Relaxed structures: InSe

The amount of V in InSe was varied, by putting it in place of one In atom in cells of 32, 16 and 8 atoms. In each cell the atoms and the lattice relaxed.

InSe (Fm-3m), relaxed in BEEF-vdW (VASP):
{"group": "Fm-3m", "cell": {"a": 5.995}, "sites": [["In", "4a", 0, 0, 0], ["Se", "4b", 0, 0, 0.5]]}

InSe (Fm-3m), relaxed in SCAN (VASP):
{"group": "Fm-3m", "cell": {"a": 5.857}, "sites": [["In", "4a", 0, 0, 0], ["Se", "4b", 0, 0, 0.5]]}

V substituting for In in InSe (Fm-3m), 6.25% V, spin-polarized, relaxed in r2SCAN (our DFT code):
{"group": "Im-3m", "cell": {"a": 11.675}, "sites": [["In", "6b", 0, 0, 0.5], ["In", "24h", 0, 0.2482, 0.2482], ["Se", "8c", 0.25, 0.25, 0.25], ["Se", "12d", 0, 0.25, 0.5], ["Se", "12e", 0, 0, 0.2311], ["V", "2a", 0, 0, 0]]}

V substituting for In in InSe (Fm-3m), 6.25% V, spin-polarized, relaxed in PBEsol (our DFT code):
{"group": "Im-3m", "cell": {"a": 11.57}, "sites": [["In", "6b", 0, 0, 0.5], ["In", "24h", 0, 0.2485, 0.2485], ["Se", "8c", 0.25, 0.25, 0.25], ["Se", "12d", 0, 0.25, 0.5], ["Se", "12e", 0, 0, 0.2257], ["V", "2a", 0, 0, 0]]}

V substituting for In in InSe (Fm-3m), 6.25% V, spin-polarized, relaxed in BEEF-vdW (VASP):
{"group": "Im-3m", "cell": {"a": 11.938}, "sites": [["In", "6b", 0, 0, 0.5], ["In", "24h", 0, 0.248, 0.248], ["Se", "8c", 0.25, 0.25, 0.25], ["Se", "12d", 0, 0.25, 0.5], ["Se", "12e", 0, 0, 0.2253], ["V", "2a", 0, 0, 0]]}

V substituting for In in InSe (Fm-3m), 12.5% V, spin-polarized, relaxed in r2SCAN (our DFT code):
{"group": "Fm-3m", "cell": {"a": 11.63}, "sites": [["In", "4b", 0, 0, 0.5], ["In", "24d", 0, 0.25, 0.25], ["Se", "8c", 0.25, 0.25, 0.25], ["Se", "24e", 0, 0, 0.229], ["V", "4a", 0, 0, 0]]}

V substituting for In in InSe (Fm-3m), 12.5% V, spin-polarized, relaxed in PBEsol (our DFT code):
{"group": "Fm-3m", "cell": {"a": 11.521}, "sites": [["In", "4b", 0, 0, 0.5], ["In", "24d", 0, 0.25, 0.25], ["Se", "8c", 0.25, 0.25, 0.25], ["Se", "24e", 0, 0, 0.2246], ["V", "4a", 0, 0, 0]]}

V substituting for In in InSe (Fm-3m), 12.5% V, spin-polarized, relaxed in BEEF-vdW (VASP):
{"group": "Fm-3m", "cell": {"a": 11.882}, "sites": [["In", "4b", 0, 0, 0.5], ["In", "24d", 0, 0.25, 0.25], ["Se", "8c", 0.25, 0.25, 0.25], ["Se", "24e", 0, 0, 0.2252], ["V", "4a", 0, 0, 0]]}

V substituting for In in InSe (Fm-3m), 25% V, spin-polarized, relaxed in r2SCAN (our DFT code):
{"group": "Pm-3m", "cell": {"a": 5.751}, "sites": [["In", "3c", 0, 0.5, 0.5], ["Se", "1b", 0.5, 0.5, 0.5], ["Se", "3d", 0, 0, 0.5], ["V", "1a", 0, 0, 0]]}

V substituting for In in InSe (Fm-3m), 25% V, spin-polarized, relaxed in PBEsol (our DFT code):
{"group": "Pm-3m", "cell": {"a": 5.673}, "sites": [["In", "3c", 0, 0.5, 0.5], ["Se", "1b", 0.5, 0.5, 0.5], ["Se", "3d", 0, 0, 0.5], ["V", "1a", 0, 0, 0]]}

V substituting for In in InSe (Fm-3m), 25% V, spin-polarized, relaxed in LDA (GPAW):
{"group": "Pm-3m", "cell": {"a": 5.608}, "sites": [["In", "3c", 0, 0.5, 0.5], ["Se", "1b", 0.5, 0.5, 0.5], ["Se", "3d", 0, 0, 0.5], ["V", "1a", 0, 0, 0]]}

V substituting for In in InSe (Fm-3m), 25% V, spin-polarized, relaxed in BEEF-vdW (VASP):
{"group": "Pm-3m", "cell": {"a": 5.852}, "sites": [["In", "3c", 0, 0.5, 0.5], ["Se", "1b", 0.5, 0.5, 0.5], ["Se", "3d", 0, 0, 0.5], ["V", "1a", 0, 0, 0]]}

V substituting for In in InSe (Fm-3m), 25% V, spin-polarized, relaxed in SCAN (VASP):
{"group": "Pm-3m", "cell": {"a": 5.756}, "sites": [["In", "3c", 0, 0.5, 0.5], ["Se", "1b", 0.5, 0.5, 0.5], ["Se", "3d", 0, 0, 0.5], ["V", "1a", 0, 0, 0]]}

V substituting for In in InSe (Fm-3m), 25% V, spin-polarized, relaxed in HSE06 (our DFT code):
{"group": "Pm-3m", "cell": {"a": 5.755}, "sites": [["In", "3c", 0, 0.5, 0.5], ["Se", "1b", 0.5, 0.5, 0.5], ["Se", "3d", 0, 0, 0.5], ["V", "1a", 0, 0, 0]]}
